Relaxed point defects in GeAgPS (Pca21)

Each is one defect in a periodic cell, named by the atoms that it adds and removes. Nearby atoms may have rearranged, and its site needn't be the most stable one. Unless it was free, the lattice is the bulk crystal's, which may come from another functional.

One interstitial P atom (Ag16Ge16P17S16, charge -3), loosely relaxed in r2SCAN+rVV10:
65
Lattice="-6.6877 -8.0339 6.3185 6.6877 -8.0339 6.3185 -6.6877 8.0339 6.3185" pbc="T T T"
S 0.119 -2.915 2.623
Ge -0.686 -0.919 3.091
S 0.496 -5.03 5.467
S -3.693 -2.512 5.452
P -0.636 -0.872 5.489
P -3.955 1.165 5.453
Ag -1.739 -4.044 5.778
P -2.279 -6.841 5.884
Ge -5.664 -7.069 6.159
Ge 0.185 -7.147 6.25
Ag -6.024 -2.926 6.331
Ge -2.823 -0.685 6.257
Ag 4.056 -5.511 6.383
Ge -6.115 0.944 6.352
Ag 0.702 -2.635 6.47
Ag -2.674 2.993 6.46
Ag -6.186 5.383 6.463
P -3.552 -5.46 6.857
P 3.831 -8.97 8.533
P -6.236 -7.118 8.612
P 0.423 -7.119 8.629
P -2.892 -0.951 8.606
P -6.231 0.806 8.719
P -2.88 -9.169 8.785
S 3.434 -5.11 8.837
S -6.505 -3.05 8.813
S 0.107 -2.957 8.891
S -3.278 2.876 8.926
S -0.029 -11.01 8.993
S -3.127 -5.367 8.97
Ag 2.438 -10.828 9.241
Ge 2.657 -7.095 9.372
Ge -0.694 -0.955 9.447
Ge -0.697 -8.979 9.528
Ag -4.1 -2.876 9.522
Ge -7.34 -1.133 9.537
Ge -4.034 0.889 9.514
Ge -4.122 -7.339 9.55
Ag -7.533 -5.289 9.565
Ag -7.584 2.694 9.59
Ag -0.638 -5.237 9.729
Ag -4.209 -10.948 9.85
P -0.637 -0.785 11.764
P -4.101 0.788 11.842
P -0.572 -8.96 11.884
P -3.985 -7.165 11.893
P -7.055 -1.35 11.881
S -3.469 -3.082 11.952
S -0.26 -13.225 12.054
S -6.962 -5.113 12.053
S -10.439 -2.84 12.118
S -0.274 -5.109 12.206
S -3.506 -10.981 12.28
Ge -2.795 -1.019 12.454
Ge -6.2 -7.085 12.671
Ge -9.269 -1.06 12.729
Ge -2.759 -8.976 12.771
Ag -2.677 -5.372 12.847
Ag -5.705 -3.091 13.005
P -6.158 -7.186 14.968
P -2.846 -8.868 15.126
S -3.288 -5.122 15.277
Ag -4.138 -10.781 15.916
Ag -7.566 -5.454 15.954
Ge -4.033 -7.047 16.277

One interstitial P atom (Ag16Ge16P17S16, charge +2, atomic moments summing to 0.6 μB), loosely relaxed in r2SCAN+rVV10:
65
Lattice="-6.6877 -8.0339 6.3185 6.6877 -8.0339 6.3185 -6.6877 8.0339 6.3185" pbc="T T T"
S 0.143 -2.879 2.556
Ge -0.597 -0.898 3.115
P -0.519 -0.933 5.485
P -3.853 0.958 5.536
S 0.004 -5.068 5.791
S -3.451 -3.016 5.802
Ag -2.369 -5.454 6.125
Ge -6.106 -7.118 6.245
Ge 0.662 -7.094 6.336
Ag 0.911 -2.689 6.353
Ge -2.695 -0.883 6.367
Ge -6.061 0.957 6.36
Ag -5.782 5.235 6.45
Ag 4.27 -5.235 6.48
Ag -2.457 2.757 6.495
Ag -6.793 -3.093 6.632
P -4.355 -4.068 7.412
P -6.163 -7.004 8.612
P -2.841 -9.027 8.676
P 3.883 -8.977 8.676
P 0.517 -7.121 8.697
P -2.795 -0.872 8.716
P -6.196 0.939 8.723
S -2.87 -5.158 8.825
S 0.131 -2.89 8.773
S -3.446 2.973 8.842
S 3.431 -5.118 8.866
S 0.132 -10.993 9.019
S -6.634 -2.909 9.105
Ag 2.567 -10.884 9.373
Ge -3.945 -7.106 9.39
Ge -0.636 -8.995 9.491
Ge 2.72 -7.106 9.473
Ge -7.388 -0.882 9.527
Ge -0.573 -0.932 9.463
Ge -4.007 0.965 9.519
Ag -7.586 -5.288 9.605
Ag -4.107 -2.748 9.562
Ag -4.207 -10.767 9.724
Ag -7.406 2.839 9.699
Ag -0.399 -5.153 9.77
S -0.171 -13.272 11.687
P -3.867 -7.054 11.769
P -0.491 -1.025 11.832
P -10.584 0.831 11.809
P -0.507 -8.959 11.864
P -7.195 -0.931 11.878
P -3.813 0.956 11.878
S -6.803 -5.085 12.012
S -10.114 -3.006 12.014
S -3.593 -2.906 12.013
S -3.386 -10.939 12.089
S -0.189 -5.088 12.215
Ge -2.715 -8.908 12.619
Ge -6.067 -7.072 12.571
Ge -9.406 -1.024 12.623
Ge -2.711 -0.973 12.602
Ag -2.637 -5.202 12.737
Ag -5.944 -2.777 12.909
P -6.179 -7.06 14.938
P -2.889 -8.952 14.988
S -3.1 -5.107 15.234
Ag -7.724 -5.265 15.524
Ge -3.985 -7.047 15.76
Ag -4.188 -10.814 15.929

One interstitial P atom (Ag16Ge16P17S16, charge -2, atomic moments summing to 0.6 μB), loosely relaxed in r2SCAN+rVV10:
65
Lattice="-6.6877 -8.0339 6.3185 6.6877 -8.0339 6.3185 -6.6877 8.0339 6.3185" pbc="T T T"
S 0.107 -2.926 2.624
Ge -0.708 -0.936 3.081
S 0.464 -5.046 5.499
S -3.676 -2.56 5.548
P -0.635 -0.857 5.472
P -3.968 1.15 5.469
P -2.294 -7.008 5.791
Ag -1.746 -4.062 5.76
Ge -5.787 -6.904 6.138
Ge 0.218 -7.196 6.243
Ge -2.81 -0.684 6.27
Ag 3.994 -5.436 6.405
Ag -6.02 -2.867 6.374
Ge -6.139 0.964 6.353
Ag 0.662 -2.625 6.495
Ag -2.656 2.968 6.454
Ag -6.153 5.333 6.468
P -3.603 -5.577 6.7
P 3.798 -8.971 8.553
P -6.236 -7.139 8.587
P 0.409 -7.109 8.623
P -2.896 -0.927 8.623
P -6.23 0.831 8.721
P -2.857 -9.196 8.81
S -3.193 -5.372 8.806
S -6.535 -3.047 8.829
S 3.472 -5.116 8.87
S 0.085 -2.953 8.919
S -3.295 2.891 8.918
S -0.007 -10.997 8.951
Ag 2.446 -10.832 9.333
Ge 2.644 -7.081 9.388
Ge -0.684 -0.933 9.431
Ge -0.675 -8.981 9.542
Ge -4.115 -7.348 9.507
Ag -4.13 -2.859 9.503
Ge -7.329 -1.111 9.548
Ge -4.038 0.91 9.531
Ag -7.492 -5.312 9.597
Ag -7.595 2.704 9.598
Ag -0.724 -5.243 9.698
Ag -4.225 -10.953 9.865
P -0.543 -0.787 11.766
P -0.585 -8.949 11.897
P -3.971 -7.136 11.852
S -3.336 -3.034 11.901
P -6.96 -1.411 11.889
P -4.075 0.803 11.862
S -0.343 -13.112 12.022
S -6.932 -5.083 12.07
S -10.4 -2.852 12.103
S -0.319 -5.106 12.176
S -3.551 -10.941 12.298
Ge -2.731 -0.967 12.487
Ge -6.186 -7.07 12.644
Ge -2.774 -8.945 12.784
Ge -9.158 -1.17 12.779
Ag -2.718 -5.349 12.911
Ag -5.545 -3.129 13.013
P -6.156 -7.167 14.949
P -2.862 -8.886 15.159
S -3.313 -5.157 15.347
Ag -4.155 -10.817 15.905
Ag -7.568 -5.426 15.897
Ge -4.071 -7.098 16.295

One interstitial Ag atom (Ag17Ge16P16S16, charge +1), loosely relaxed in r2SCAN+rVV10:
65
Lattice="-6.6877 -8.0339 6.3185 6.6877 -8.0339 6.3185 -6.6877 8.0339 6.3185" pbc="T T T"
S 0.135 -2.954 2.598
Ge -0.648 -0.986 3.148
P -0.554 -0.935 5.513
P -3.887 0.957 5.5
S -0.157 -5.091 5.747
S -3.502 -2.939 5.754
Ge -6.081 -7.233 6.264
Ge 0.623 -7.071 6.284
Ag 0.84 -2.761 6.326
Ge -2.753 -0.934 6.3
Ge -6.099 1.048 6.282
Ag -5.878 -2.427 6.378
Ag -2.512 -5.331 6.464
Ag 4.178 -5.297 6.462
Ag -2.579 2.763 6.478
Ag -5.856 5.256 6.49
Ag -5.078 -4.702 7.644
P -2.817 -9.055 8.649
P -6.145 -7.17 8.648
P 0.532 -7.096 8.644
P 3.85 -8.989 8.658
P -2.848 -0.939 8.665
P -6.166 1.004 8.656
S 0.186 -2.905 8.788
S 0.184 -10.964 8.943
S 3.53 -5.115 8.901
S -6.635 -2.868 8.862
S -3.163 2.935 8.925
S -3.09 -5.195 9.029
Ge -0.616 -8.982 9.423
Ge 2.735 -7.086 9.444
Ge -0.627 -0.972 9.42
Ge -7.333 -0.859 9.445
Ge -3.948 -7.201 9.488
Ge -3.962 0.966 9.457
Ag -4.166 -10.847 9.629
Ag 2.583 -10.817 9.623
Ag -7.438 -5.325 9.602
Ag -0.558 -5.175 9.637
Ag -4.222 -2.705 9.646
Ag -7.515 2.786 9.633
P -0.608 -8.812 11.778
P -0.562 -1.044 11.789
P -7.199 -0.93 11.811
P -10.56 0.889 11.816
P -3.853 0.934 11.827
P -3.909 -7.126 11.85
S -6.878 -5.083 12.043
S -10.182 -2.959 12.041
S -0.089 -13.205 12.115
S -3.435 -10.999 12.055
S -0.218 -5.013 12.102
S -3.57 -2.959 12.059
Ge -2.768 -8.997 12.636
Ge -6.126 -7.063 12.61
Ge -9.405 -0.988 12.593
Ge -2.762 -0.992 12.601
Ag -2.621 -5.277 12.762
Ag -5.963 -2.775 12.804
P -2.85 -8.969 14.997
P -6.202 -7.085 14.988
S -3.21 -5.11 15.218
Ge -3.989 -7.084 15.759
Ag -4.128 -10.837 15.923
Ag -7.459 -5.22 15.951

One interstitial Ge atom (Ag16Ge17P16S16, charge +2), relaxed in r2SCAN+rVV10:
65
Lattice="-6.6877 -8.0339 6.3185 6.6877 -8.0339 6.3185 -6.6877 8.0339 6.3185" pbc="T T T"
S 0.176 -2.911 2.595
Ge -0.591 -0.93 3.117
P -0.579 -0.969 5.484
P -3.888 0.928 5.486
S -0.181 -5.098 5.752
S -3.653 -2.988 5.761
Ge -6.126 -7.198 6.213
Ge 0.63 -7.08 6.253
Ag 0.863 -2.77 6.28
Ag -6.105 -2.504 6.341
Ge -2.788 -0.966 6.298
Ge -6.091 1.072 6.282
Ag -2.543 -5.35 6.386
Ag -2.567 2.744 6.426
Ag 4.177 -5.275 6.462
Ag -5.832 5.31 6.492
Ge -4.928 -4.559 7.569
P -2.809 -9.023 8.615
P 3.907 -8.98 8.644
P -6.104 -7.06 8.59
P 0.565 -7.102 8.613
S 0.186 -2.896 8.741
P -2.837 -0.963 8.659
P -6.159 0.996 8.651
S 3.522 -5.123 8.892
S -6.506 -2.907 8.873
S -3.218 2.923 8.859
S 0.193 -10.956 8.998
S -2.864 -5.191 9.005
Ge -0.611 -8.961 9.401
Ge 2.756 -7.109 9.429
Ge -0.606 -0.963 9.397
Ge -7.308 -0.869 9.42
Ge -3.96 0.95 9.448
Ag 2.634 -10.841 9.531
Ge -3.901 -7.144 9.458
Ag -4.119 -10.826 9.611
Ag -7.464 -5.287 9.584
Ag -7.453 2.813 9.629
Ag -0.351 -5.169 9.712
Ag -4.023 -2.87 9.674
P -0.633 -8.743 11.75
P -3.939 -7.107 11.825
P -0.563 -1.041 11.768
P -7.198 -0.943 11.786
P -10.595 0.873 11.785
P -3.841 0.948 11.815
S -0.132 -13.195 11.96
S -3.414 -10.99 12.03
S -6.873 -5.09 12.017
S -10.176 -2.965 12.02
S -3.62 -2.953 12.123
S -0.204 -4.976 12.159
Ge -2.785 -8.974 12.603
Ge -6.154 -7.084 12.58
Ge -9.408 -0.991 12.562
Ge -2.763 -0.988 12.585
Ag -2.621 -5.279 12.73
Ag -6.024 -2.78 12.862
P -6.177 -7.086 14.95
P -2.831 -9.003 14.966
S -3.151 -5.125 15.206
Ge -3.959 -7.091 15.728
Ag -7.517 -5.243 15.816
Ag -4.151 -10.834 15.913

One interstitial Ge atom (Ag16Ge17P16S16, charge +1, atomic moments summing to 0.6 μB), loosely relaxed in r2SCAN+rVV10:
65
Lattice="-6.6877 -8.0339 6.3185 6.6877 -8.0339 6.3185 -6.6877 8.0339 6.3185" pbc="T T T"
S 0.152 -2.93 2.607
Ge -0.579 -0.925 3.116
P -0.6 -0.937 5.48
P -3.897 1.017 5.472
S -0.146 -5.091 5.745
S -3.618 -3.059 5.869
Ge -6.134 -7.186 6.222
Ge 0.606 -7.093 6.26
Ag 0.838 -2.729 6.286
Ag -6.118 -2.563 6.282
Ge -2.826 -0.935 6.277
Ge -6.094 1.085 6.273
Ag -2.483 -5.457 6.38
Ag 4.104 -5.288 6.416
Ag -2.544 2.77 6.472
Ag -5.859 5.294 6.496
Ge -4.87 -4.613 7.503
P -2.808 -9.031 8.619
P 0.571 -7.093 8.617
P -6.099 -7.049 8.595
P -6.157 0.978 8.642
P 3.905 -8.968 8.662
P -2.825 -0.938 8.653
S -6.421 -2.953 8.837
S 0.206 -2.872 8.752
S 3.55 -5.103 8.864
S -3.225 2.931 8.894
S 0.248 -10.939 8.998
S -2.848 -5.211 9.013
Ge -0.605 -8.958 9.396
Ge 2.764 -7.074 9.43
Ge -7.29 -0.925 9.394
Ge -0.613 -0.945 9.403
Ge -3.966 0.944 9.445
Ge -3.894 -7.147 9.46
Ag -4.144 -10.811 9.601
Ag -7.447 -5.27 9.592
Ag -7.451 2.78 9.622
Ag 2.679 -10.823 9.651
Ag -0.344 -5.147 9.689
Ag -3.967 -2.86 9.657
P -0.621 -8.757 11.748
P -3.93 -7.099 11.819
P -0.568 -1.03 11.78
P -7.23 -0.935 11.778
P -10.606 0.846 11.778
P -3.875 0.919 11.811
S -0.204 -13.208 11.965
S -3.443 -10.973 12.022
S -6.865 -5.08 12.025
S -10.201 -3.001 12.029
S -0.25 -4.979 12.148
S -3.624 -2.956 12.124
Ge -2.785 -8.965 12.6
Ge -6.155 -7.084 12.573
Ge -9.43 -1.019 12.558
Ge -2.772 -0.992 12.6
Ag -2.654 -5.273 12.772
Ag -6.029 -2.754 12.846
P -6.197 -7.07 14.939
P -2.829 -8.98 14.955
S -3.164 -5.119 15.237
Ge -3.982 -7.095 15.725
Ag -7.504 -5.2 15.791
Ag -4.118 -10.83 15.907

S in place of one Ag atom (Ag15Ge16P16S17, charge +1), loosely relaxed in r2SCAN+rVV10:
64
Lattice="-6.6877 -8.0339 6.3185 6.6877 -8.0339 6.3185 -6.6877 8.0339 6.3185" pbc="T T T"
S 0.196 -2.979 2.619
Ge -0.613 -1.013 3.15
P -0.498 -0.901 5.517
P -3.849 0.931 5.489
S -3.229 -2.962 5.568
S -0.206 -5.136 5.823
Ge -6.068 -7.172 6.301
Ge 0.629 -7.104 6.279
Ge -2.707 -0.978 6.275
Ge -6.04 1.144 6.316
Ag 4.319 -5.319 6.351
Ag 0.819 -2.782 6.359
Ag -2.505 2.746 6.412
Ag -2.649 -5.279 6.516
S -5.968 -2.118 6.514
Ag -5.901 5.26 6.474
S -6.699 -2.754 8.416
P 3.871 -9.011 8.635
P -2.877 -1.002 8.644
P -2.793 -9.004 8.673
P -6.151 -7.185 8.668
P 0.547 -7.12 8.666
P -6.142 1.089 8.682
S 3.524 -5.114 8.822
S 0.195 -2.937 8.833
S -3.115 2.897 8.872
S 0.123 -11.038 9.029
S -3.211 -5.122 8.965
Ge -0.582 -9.026 9.44
Ge 2.766 -7.094 9.428
Ge -0.641 -0.995 9.417
Ge -7.34 -0.766 9.42
Ge -3.952 -7.127 9.464
Ag -0.763 -5.254 9.544
Ag -4.326 -2.85 9.488
Ge -3.928 0.942 9.453
Ag -4.081 -10.862 9.615
Ag 2.527 -10.834 9.557
Ag -7.514 -5.398 9.611
Ag -7.521 2.828 9.705
P -3.842 -7.107 11.846
P -7.164 -0.996 11.78
P -0.53 -1.006 11.794
P -3.839 0.95 11.83
P -0.602 -8.754 11.902
P -10.549 0.887 11.852
S -6.809 -5.037 11.993
S -0.203 -4.988 12.015
S -3.599 -2.91 11.958
S -3.437 -11.029 12.077
S -10.182 -2.971 12.112
S 0.06 -13.146 12.2
Ge -6.073 -7.03 12.6
Ge -9.38 -0.992 12.596
Ge -2.734 -0.98 12.574
Ge -2.843 -9.036 12.71
Ag -2.621 -5.18 12.742
Ag -5.917 -2.788 12.932
P -6.233 -7.075 14.987
P -2.885 -8.972 15.066
S -3.2 -5.136 15.21
Ge -4.034 -7.073 15.806
Ag -4.13 -10.875 15.998
Ag -7.525 -5.326 16.199

S in place of one Ge atom (Ag16Ge15P16S17, charge +2), relaxed in r2SCAN+rVV10:
64
Lattice="-6.6877 -8.0339 6.3185 6.6877 -8.0339 6.3185 -6.6877 8.0339 6.3185" pbc="T T T"
S 0.155 -2.928 2.555
Ge -0.609 -0.974 3.182
P -3.853 0.971 5.506
P -0.517 -0.977 5.561
S -3.484 -2.935 5.663
S -0.271 -5.119 5.76
S -5.979 -7.159 6.201
Ge 0.605 -7.063 6.299
Ag 4.264 -5.216 6.3
Ge -2.749 -0.951 6.291
Ge -6.074 0.992 6.269
Ag 0.811 -2.859 6.428
Ag -2.5 2.781 6.443
Ag -5.899 5.239 6.411
Ag -2.656 -5.288 6.501
Ag -5.774 -2.636 6.532
P -6.173 0.982 8.647
P -2.859 -8.978 8.69
P 3.872 -8.961 8.687
P 0.521 -7.092 8.665
P -2.879 -0.969 8.659
P -6.223 -7.05 8.805
S 3.506 -5.115 8.792
S 0.098 -10.982 8.854
S -3.241 -5.087 8.94
S -6.577 -2.908 8.877
S 0.134 -2.923 8.886
S -3.108 2.909 8.893
Ge -0.629 -8.982 9.444
Ge -7.323 -0.91 9.442
Ge -0.648 -0.939 9.376
Ge -3.964 0.957 9.436
Ag 2.485 -10.769 9.543
Ge -3.975 -7.076 9.507
Ge 2.733 -7.064 9.451
Ag -4.134 -10.878 9.56
Ag -0.822 -5.262 9.559
Ag -7.518 -5.21 9.643
Ag -7.483 2.804 9.592
Ag -4.217 -2.771 9.667
P -0.506 -8.963 11.813
P -0.495 -0.972 11.778
P -7.208 -0.933 11.82
P -10.582 0.923 11.794
P -3.863 0.985 11.812
P -3.84 -7.107 11.882
S -3.481 -10.987 12.023
S -6.798 -5.107 11.997
S -0.195 -5.08 12.015
S -10.177 -2.953 12.042
S -3.389 -2.896 12.05
S 0.073 -13.295 12.176
Ge -2.706 -9.017 12.617
Ge -6.066 -7.107 12.61
Ge -9.418 -0.994 12.643
Ge -2.719 -0.889 12.643
Ag -5.831 -2.787 12.721
Ag -2.552 -5.252 12.858
P -2.845 -9.01 14.986
P -6.219 -7.044 14.974
S -3.224 -5.101 15.274
Ge -4.002 -7.1 15.696
Ag -4.154 -10.865 15.912
Ag -7.455 -5.192 16.114

S in place of one Ge atom (Ag16Ge15P16S17, charge +1, atomic moments summing to 0.6 μB), relaxed in r2SCAN+rVV10:
64
Lattice="-6.6877 -8.0339 6.3185 6.6877 -8.0339 6.3185 -6.6877 8.0339 6.3185" pbc="T T T"
S 0.147 -2.89 2.589
Ge -0.617 -0.927 3.232
P -3.858 0.955 5.501
P -0.534 -0.993 5.593
S -3.522 -2.94 5.682
S -0.267 -5.113 5.75
S -5.945 -7.164 6.094
Ge 0.599 -7.058 6.297
Ag 4.319 -5.234 6.291
Ge -2.76 -0.966 6.296
Ge -6.072 0.981 6.277
Ag -2.509 2.777 6.405
Ag -2.669 -5.293 6.462
Ag 0.804 -2.86 6.46
Ag -5.849 -2.697 6.537
Ag -5.922 5.289 6.467
P -2.888 -8.96 8.682
P 3.874 -8.968 8.692
P 0.507 -7.086 8.665
P -2.861 -0.969 8.659
P -6.165 0.958 8.653
S 0.097 -10.952 8.847
S 3.473 -5.127 8.761
P -6.287 -6.986 8.935
S -3.234 -5.111 8.919
S 0.165 -2.965 8.933
S -6.557 -2.942 8.919
S -3.169 2.915 8.865
Ge -0.657 -8.97 9.436
Ge 2.721 -7.079 9.442
Ge -0.623 -0.974 9.376
Ge -7.3 -0.936 9.444
Ge -3.958 0.949 9.443
Ag 2.49 -10.785 9.549
Ge -4.039 -7.072 9.517
Ag -4.135 -10.847 9.599
Ag -0.837 -5.276 9.604
Ag -4.165 -2.798 9.641
Ag -7.468 2.799 9.582
Ag -7.657 -5.142 9.811
P -10.565 0.909 11.717
P -0.507 -8.968 11.807
P -7.213 -0.934 11.823
P -0.46 -0.915 11.752
P -3.862 0.987 11.819
P -3.845 -7.126 11.877
S 0.073 -13.293 12.039
S -3.482 -11.011 12.046
S -0.158 -5.075 12.044
S -3.349 -2.875 12.043
S -6.765 -5.084 12.122
S -10.204 -2.952 12.053
Ge -2.703 -9.031 12.605
Ge -6.067 -7.117 12.62
Ge -9.43 -0.99 12.634
Ge -2.682 -0.869 12.648
Ag -5.769 -2.727 12.735
Ag -2.541 -5.271 12.792
P -2.813 -9.007 14.965
P -6.187 -7.088 14.973
S -3.198 -5.081 15.227
Ge -3.955 -7.089 15.66
Ag -4.101 -10.851 15.904
Ag -7.491 -5.224 15.959

P in place of one Ag atom (Ag15Ge16P17S16, charge +2), loosely relaxed in r2SCAN+rVV10:
64
Lattice="-6.6877 -8.0339 6.3185 6.6877 -8.0339 6.3185 -6.6877 8.0339 6.3185" pbc="T T T"
S 0.217 -2.981 2.623
Ge -0.611 -1.027 3.153
P -0.645 -1.038 5.526
P -3.824 1.161 5.478
S -0.189 -5.114 5.797
S -4.13 -2.646 5.868
P -6.247 -2.653 6.238
Ge -6.051 -7.324 6.326
Ge 0.637 -7.103 6.262
Ag 4.317 -5.281 6.339
Ge -2.852 -0.76 6.341
Ge -6.006 1.209 6.319
Ag 0.872 -2.787 6.37
Ag -2.4 2.863 6.515
Ag -5.883 5.173 6.47
Ag -2.505 -5.497 6.566
S -6.518 -2.727 8.402
P 0.566 -7.093 8.644
P -2.763 -8.986 8.656
P 3.875 -8.998 8.667
P -6.135 -7.206 8.678
P -2.841 -0.923 8.688
P -6.103 1.125 8.678
S 3.536 -5.073 8.79
S 0.221 -2.933 8.832
S -3.199 -5.104 8.923
S -3.076 2.939 8.934
S 0.118 -11.022 8.958
Ge -0.548 -8.996 9.422
Ge 2.785 -7.044 9.409
Ge -0.593 -0.992 9.436
Ge -7.286 -0.751 9.358
Ge -3.929 -7.114 9.454
Ag -0.748 -5.246 9.544
Ag -4.165 -2.8 9.544
Ge -3.91 0.993 9.497
Ag -4.064 -10.821 9.599
Ag 2.517 -10.783 9.611
Ag -7.521 -5.415 9.554
Ag -7.504 2.836 9.678
P -7.144 -0.994 11.727
P -3.872 -7.128 11.839
P -0.551 -1.107 11.811
P -10.554 0.831 11.845
P -0.475 -8.723 11.865
S -6.766 -5.153 11.941
P -3.825 0.956 11.855
S -0.325 -4.997 12.037
S -3.618 -2.94 12.006
S -3.39 -10.981 12.055
S -10.177 -2.984 12.074
S 0.077 -13.275 12.208
Ge -6.113 -7.158 12.607
Ge -9.353 -1.02 12.572
Ge -2.759 -1.008 12.597
Ge -2.734 -8.991 12.662
Ag -2.725 -5.219 12.846
Ag -5.989 -2.842 12.84
P -2.824 -8.944 15.013
P -6.197 -7.087 14.991
S -3.205 -5.073 15.32
Ge -3.991 -7.065 15.804
Ag -4.089 -10.821 15.954
Ag -7.444 -5.3 16.174

P in place of one Ag atom (Ag15Ge16P17S16, charge +1, atomic moments summing to 0.5 μB), loosely relaxed in r2SCAN+rVV10:
64
Lattice="-6.6877 -8.0339 6.3185 6.6877 -8.0339 6.3185 -6.6877 8.0339 6.3185" pbc="T T T"
S 0.227 -2.97 2.605
Ge -0.572 -1.012 3.182
P -0.554 -0.924 5.53
P -3.773 1.035 5.512
S -0.225 -5.088 5.812
S -4.378 -2.778 5.929
Ge -6.06 -7.327 6.325
Ge 0.61 -7.079 6.265
P -6.513 -2.814 6.269
Ge -2.827 -0.989 6.257
Ge -5.959 1.15 6.301
Ag 4.152 -5.266 6.403
Ag 0.832 -2.741 6.373
Ag -2.596 -5.383 6.502
Ag -2.394 2.789 6.511
Ag -5.866 5.212 6.453
S -6.559 -2.797 8.483
P -2.827 -0.94 8.639
P -2.751 -8.97 8.657
P 3.899 -9.003 8.693
P -6.106 -7.197 8.678
P 0.572 -7.106 8.658
P -6.091 1.082 8.662
S 0.237 -2.921 8.839
S 0.158 -11.016 8.923
S -3.171 -5.083 8.915
S 3.531 -5.081 8.867
S -3.084 2.927 8.929
Ge -7.299 -0.781 9.348
Ge -0.539 -9.013 9.441
Ge -0.602 -0.974 9.402
Ge -3.895 -7.09 9.461
Ge 2.787 -7.067 9.453
Ag -7.476 -5.38 9.535
Ag -0.731 -5.241 9.549
Ag -4.173 -2.781 9.544
Ge -3.893 0.962 9.477
Ag -4.047 -10.815 9.584
Ag 2.553 -10.774 9.702
Ag -7.454 2.822 9.667
P -7.167 -0.964 11.724
P -3.779 -7.05 11.834
P -0.558 -1.101 11.791
P -10.568 0.861 11.833
P -3.857 0.941 11.841
P -0.49 -8.773 11.884
S -6.759 -5.084 11.934
S -3.435 -10.953 12.047
S -0.208 -5.01 12.024
S -3.597 -2.941 12.021
S -10.148 -2.98 12.098
S -0.092 -13.31 12.221
Ge -2.743 -8.963 12.642
Ge -6.032 -7.075 12.568
Ge -9.364 -0.993 12.576
Ge -2.759 -1.003 12.616
Ag -2.583 -5.17 12.846
Ag -5.974 -2.784 12.803
P -2.835 -8.935 14.999
P -6.173 -7.071 14.963
S -3.174 -5.063 15.307
Ge -3.983 -7.047 15.787
Ag -4.086 -10.799 15.985
Ag -7.406 -5.274 16.111

Ag in place of one S atom (Ag17Ge16P16S15, charge +1), relaxed in r2SCAN+rVV10:
64
Lattice="-6.6877 -8.0339 6.3185 6.6877 -8.0339 6.3185 -6.6877 8.0339 6.3185" pbc="T T T"
S 0.073 -2.975 2.604
Ge -0.678 -0.998 3.182
P -3.898 0.959 5.507
Ag -5.706 -2.664 5.643
P -0.518 -0.895 5.553
S -0.13 -5.084 5.722
S -3.298 -2.946 5.661
Ge 0.574 -7.096 6.259
Ge -2.727 -0.914 6.292
Ge -6.101 1.013 6.311
Ge -6.077 -7.057 6.375
Ag -2.487 -5.315 6.444
Ag 4.008 -5.201 6.362
Ag -2.599 2.795 6.446
Ag 0.755 -2.749 6.521
Ag -5.963 5.297 6.488
Ag -6.469 -3.436 8.237
P -2.872 -8.957 8.643
P 0.462 -7.04 8.636
P 3.807 -8.949 8.678
P -6.218 -7.143 8.742
P -2.886 -0.914 8.661
P -6.216 0.913 8.674
S -3.384 -5.092 8.828
S 3.487 -5.075 8.879
S -3.109 2.933 8.933
S 0.07 -10.954 8.983
S 0.128 -2.912 8.955
Ge -7.116 -1.209 9.338
Ge -0.677 -8.928 9.444
Ge -4.007 0.996 9.437
Ag 2.52 -10.854 9.508
Ag -4.188 -10.835 9.498
Ge -4.015 -7.103 9.51
Ge 2.671 -7.046 9.451
Ag -0.949 -5.206 9.52
Ge -0.659 -0.935 9.471
Ag -4.041 -2.808 9.648
Ag -7.53 2.723 9.62
Ag -7.652 -5.476 9.829
P -0.588 -8.886 11.812
P -7.226 -0.966 11.77
P -0.552 -0.879 11.849
P -10.572 0.948 11.833
P -3.905 0.94 11.816
P -3.864 -7.063 11.877
S -3.572 -10.933 11.988
S -0.149 -5.061 11.973
S -6.849 -5.019 12.126
S -10.258 -2.93 12.074
S -3.551 -2.916 12.097
S -0.165 -13.008 12.4
Ge -9.435 -0.961 12.58
Ge -2.761 -0.928 12.625
Ge -2.781 -9 12.651
Ge -6.086 -7.019 12.651
Ag -2.51 -5.22 12.755
Ag -5.926 -2.698 12.88
P -2.737 -9.018 15.004
P -6.174 -7.085 15.041
S -3.229 -5.131 15.192
Ge -3.931 -7.131 15.777
Ag -4.138 -10.779 15.924
Ag -7.445 -5.285 16.167
